Relaxed crystal structures

KPdSn2 (Cmcm), relaxed in r2SCAN:
{"group": "Cmcm", "cell": {"a": 4.411, "b": 12.681, "c": 7.838}, "sites": [["K", "4c", 0, 0.0442, 0.25], ["Pd", "4c", 0, 0.7755, 0.25], ["Sn", "8f", 0, 0.3316, 0.0539]]}

NaPd6Sn4 (P-6m2), relaxed in r2SCAN:
{"group": "P-6m2", "cell": {"a": 7.746, "c": 4.044}, "sites": [["Na", "1a", 0, 0, 0], ["Pd", "3j", 0.5368, 0.4632, 0], ["Pd", "3k", 0.2037, 0.7963, 0.5], ["Sn", "1c", "1/3", "2/3", 0], ["Sn", "3k", 0.8132, 0.1868, 0.5]]}

LaPd6Sn4 (P-6m2), relaxed in PBEsol:
{"group": "P-6m2", "cell": {"a": 7.581, "c": 4.212}, "sites": [["La", "1a", 0, 0, 0], ["Pd", "3j", 0.5374, 0.4626, 0], ["Pd", "3k", 0.2041, 0.7959, 0.5], ["Sn", "1c", "1/3", "2/3", 0], ["Sn", "3k", 0.8066, 0.1934, 0.5]]}

PdSn3 (Cmce), relaxed in PBEsol:
{"group": "Cmce", "cell": {"a": 17.144, "b": 6.446, "c": 6.487}, "sites": [["Pd", "8d", 0.0851, 0, 0], ["Sn", "8f", 0, 0.1604, 0.3387], ["Sn", "16g", 0.1682, 0.1695, 0.6689]]}

Pd13Sn9 (P3121), relaxed in r2SCAN:
{"group": "P3_121", "cell": {"a": 8.879, "c": 17.087}, "sites": [["Pd", "3a", -0.0033, 0, "1/3"], ["Pd", "3a", 0.5054, 0, "1/3"], ["Pd", "3b", 0.9953, 0, "5/6"], ["Pd", "6c", -0.0054, 0.5004, 0.8343], ["Pd", "6c", 0.0057, 0.5096, 0.3305], ["Pd", "6c", 0.1572, 0.337, 0.2491], ["Pd", "6c", 0.1632, 0.8222, 0.2425], ["Pd", "6c", 0.317, 0.6531, 0.0871], ["Sn", "3b", 0.4985, 0, "5/6"], ["Sn", "6c", 0.1073, 0.8052, 0.7524], ["Sn", "6c", 0.1171, 0.3122, 0.4116], ["Sn", "6c", 0.1684, 0.8324, 0.4095], ["Sn", "6c", 0.3019, 0.6135, 0.9217]]}

Pd7Sn4 (P3121), relaxed in r2SCAN:
{"group": "P3_121", "cell": {"a": 8.823, "c": 17.034}, "sites": [["Pd", "3a", -0.0117, 0, "1/3"], ["Pd", "3a", 0.5128, 0, "1/3"], ["Pd", "3b", 0.9982, 0, "5/6"], ["Pd", "6c", -0.0024, 0.5005, 0.8326], ["Pd", "6c", -0.0006, 0.4973, 0.3339], ["Pd", "6c", 0.1639, 0.3354, 0.2508], ["Pd", "6c", 0.1597, 0.8197, 0.2439], ["Pd", "6c", 0.3232, 0.6612, 0.0848], ["Pd", "3b", 0.4912, 0, "5/6"], ["Sn", "6c", 0.1334, 0.8177, 0.7523], ["Sn", "6c", 0.1296, 0.3164, 0.4149], ["Sn", "6c", 0.1708, 0.8368, 0.4101], ["Sn", "6c", 0.3132, 0.6313, 0.9179]]}
